Relaxed structures: Fm-3m Au(110) on P31c Ge3N4(10-10)

4 cells of Au(110) on 1 of Ge3N4(10-10), with [1-10] along [0001]; the film is strained by +2.1% and −0.2% in the plane and −1.1% along its normal. The learned potential PET-MAD placed the film on the substrate, for up to three pairs of terminations. DFT then relaxed up to 6 Å on each side of the interface, with the rest of the substrate held and the rest of the film rigid, and the same atoms of each slab alone.

The interface (Au32Ge36N48), relaxed in r2SCAN+rVV10:
116
Lattice="5.9356 0 0 0 8.2073 0 0 0 46.08" pbc="T T F"
Ge 5.858 0.799 6.965
N 1.714 1.063 7.112
N 2.252 4.078 7.321
N 0.108 7.285 7.547
N 4.511 1.734 7.596
Ge 2.747 2.467 7.66
N 3.145 6.63 7.938
Ge 1.814 7.738 8.207
Ge 2.812 4.948 8.783
Ge 4.748 6.827 8.77
Ge 4.685 1.698 9.508
N 4.598 5.161 9.495
N 3.068 2.528 9.61
N 1.698 0.004 9.982
N 0.208 2.604 10.017
N 4.726 8.18 10.016
N 1.564 5.278 10.159
Ge 5.91 4.372 10.496
Ge 1.727 1.727 10.562
Ge 1.751 6.816 11.145
Ge 4.731 7.851 11.789
N 0.26 6.886 12.206
N 3.227 6.915 12.223
N 5.563 4.104 12.32
N 1.616 1.777 12.392
N 4.583 1.226 12.71
Ge 5.935 2.436 13
Ge 5.935 5.526 13.424
Ge 2.967 1.423 13.585
Ge 2.967 6.54 14.009
N 1.616 5.329 14.299
N 4.583 5.88 14.617
N 2.595 0 14.689
N 0.26 2.811 14.787
N 3.227 2.782 14.803
Ge 1.762 3.767 15.258
Ge 4.73 2.712 15.867
Ge 4.73 5.831 16.449
Ge 2.967 0.245 16.474
N 4.583 1.101 16.741
N 3.227 6.717 17.042
N 1.767 4.104 17.059
N 4.735 4.104 17.059
N 0.26 6.717 17.075
N 1.616 1.101 17.377
Ge 5.935 0.245 17.644
Ge 1.762 5.831 17.668
Ge 1.762 2.712 18.25
Ge 4.73 3.767 18.86
N 0.26 2.782 19.314
N 3.227 2.811 19.331
N 5.563 0 19.428
N 1.616 5.88 19.5
N 4.583 5.329 19.818
Ge 5.935 6.54 20.108
Ge 5.935 1.423 20.532
Ge 2.967 5.526 20.693
Ge 2.967 2.436 21.117
N 1.616 1.226 21.407
N 4.583 1.777 21.725
N 2.595 4.104 21.797
N 0.26 6.915 21.894
N 3.227 6.886 21.911
Ge 1.762 7.867 22.357
Ge 4.729 6.813 22.97
Ge 4.694 1.767 23.566
Ge 2.949 4.37 23.595
N 4.549 5.253 23.951
N 1.75 0.008 24.143
N 4.725 0.016 24.117
N 3.167 2.624 24.125
N 0.184 2.705 24.218
N 1.636 5.209 24.574
Ge 1.678 1.753 24.702
Ge 5.907 4.433 24.934
Ge 1.718 6.852 25.389
Ge 4.745 7.825 25.896
N 0.177 6.782 26.333
N 1.486 1.662 26.526
N 3.08 7.234 26.614
N 4.468 1.239 26.715
N 5.539 4.093 26.732
Ge 5.833 2.356 27.21
Ge 2.807 0.815 27.45
Au 0.098 5.636 28.14
Au 3.112 5.762 28.326
Au 1.391 7.683 29.506
Au 5.906 2.012 29.602
Au 2.89 1.791 29.691
Au 4.58 7.757 29.787
Au 1.611 4.372 30.201
Au 4.582 4.445 30.266
Au 0.155 6.604 31.801
Au 3.039 6.618 31.766
Au 3.164 2.779 32.121
Au 0.182 2.724 32.154
Au 1.659 0.534 33.168
Au 4.601 0.523 33.178
Au 1.631 4.819 33.405
Au 4.601 4.843 33.393
Au 0.143 2.725 34.841
Au 3.11 2.725 34.841
Au 0.143 6.829 34.841
Au 3.11 6.829 34.841
Au 1.629 0.671 36.233
Au 4.596 0.671 36.233
Au 1.629 4.775 36.233
Au 4.596 4.775 36.233
Au 0.144 2.721 37.812
Au 3.112 2.721 37.812
Au 0.144 6.824 37.812
Au 3.112 6.824 37.812
Au 1.629 0.668 39.042
Au 4.597 0.668 39.042
Au 1.629 4.772 39.042
Au 4.597 4.772 39.042

The strained slab of Fm-3m Au(110) alone (Au32), relaxed in r2SCAN+rVV10:
32
Lattice="5.9356 0 0 0 8.2073 0 0 0 23.04" pbc="T T F"
Au 0.11 2.499 6.586
Au 3.084 2.498 6.586
Au 0.115 6.596 6.591
Au 3.08 6.597 6.591
Au 1.596 0.446 7.812
Au 4.565 0.442 7.816
Au 1.596 4.544 7.824
Au 4.564 4.548 7.825
Au 0.108 2.489 9.393
Au 3.075 2.488 9.393
Au 0.107 6.596 9.396
Au 3.074 6.596 9.396
Au 1.589 0.438 10.768
Au 4.558 0.439 10.768
Au 1.589 4.541 10.77
Au 4.557 4.541 10.769
Au 0.103 2.49 12.256
Au 3.071 2.49 12.256
Au 0.103 6.593 12.256
Au 3.071 6.593 12.256
Au 1.589 0.435 13.649
Au 4.557 0.435 13.649
Au 1.589 4.539 13.649
Au 4.557 4.539 13.649
Au 0.105 2.485 15.227
Au 3.073 2.485 15.227
Au 0.105 6.589 15.227
Au 3.073 6.589 15.227
Au 1.59 0.433 16.458
Au 4.558 0.433 16.458
Au 1.59 4.537 16.458
Au 4.558 4.537 16.458
